Relaxed point defects in CuMn2Pt5 (Cmmm)

Each is one defect in a periodic cell, named by the atoms that it adds and removes. Nearby atoms may have rearranged, and its site needn't be the most stable one. Unless it was free, the lattice is the bulk crystal's, which may come from another functional.

One Mn vacancy (Cu8Mn15Pt40, net moment 67 μB), relaxed in r2SCAN:
63
Lattice="0 -7.5988 -7.8032 7.8482 7.5988 0 15.6963 15.1976 15.6063" pbc="T T T"
Pt 3.92 -3.802 -7.8
Mn 1.99 -3.803 -5.852
Mn 5.924 0 -5.852
Cu 0.003 -3.8 -3.905
Pt 3.92 -3.802 -3.905
Pt 1.962 -1.897 -3.899
Cu 3.926 0 -3.9
Pt 5.89 1.899 -3.907
Mn 5.929 0 -1.965
Pt 7.851 1.981 -1.957
Mn 9.842 3.799 -1.951
Pt 3.923 -1.807 -1.946
Pt 3.923 1.807 -1.946
Pt 7.851 5.618 -1.944
Pt 1.962 1.882 0.025
Pt 5.882 1.893 -0.001
Cu 7.851 3.8 0.004
Pt 11.768 3.802 0.003
Pt 5.89 5.7 0.005
Pt 9.81 5.717 0.025
Pt 13.73 5.706 -0.001
Pt 7.871 7.599 0.026
Cu 11.738 7.599 0.029
Pt 7.847 1.983 1.951
Mn 5.861 3.797 1.951
Mn 9.838 3.803 1.951
Pt 7.873 5.641 1.951
Pt 11.753 5.795 1.951
Mn 13.748 7.599 1.951
Pt 11.753 9.403 1.951
Cu 7.851 3.8 3.898
Pt 11.768 3.802 3.899
Pt 5.89 5.7 3.896
Pt 9.81 5.717 3.876
Pt 13.73 5.706 3.902
Pt 7.871 7.599 3.876
Cu 11.738 7.599 3.873
Pt 9.81 9.48 3.876
Pt 13.73 9.492 3.902
Pt 11.771 5.791 5.848
Mn 9.777 7.599 5.839
Pt 11.771 9.406 5.848
Pt 15.699 13.216 5.846
Mn 13.777 7.599 5.866
Pt 15.699 9.58 5.859
Mn 13.702 11.398 5.852
Mn 17.69 11.398 5.852
Pt 7.848 7.599 7.802
Cu 11.774 7.599 7.802
Pt 9.81 9.496 7.801
Pt 13.739 9.498 7.808
Cu 15.699 11.397 7.807
Pt 17.659 13.3 7.801
Pt 15.721 9.557 9.754
Mn 13.709 11.4 9.754
Pt 15.695 13.214 9.754
Pt 19.623 13.385 9.754
Mn 17.629 15.198 9.754
Pt 19.623 17.011 9.754
Pt 15.696 15.198 11.706
Pt 17.659 17.095 11.707
Mn 17.625 15.198 13.669
Mn 21.55 18.997 13.656
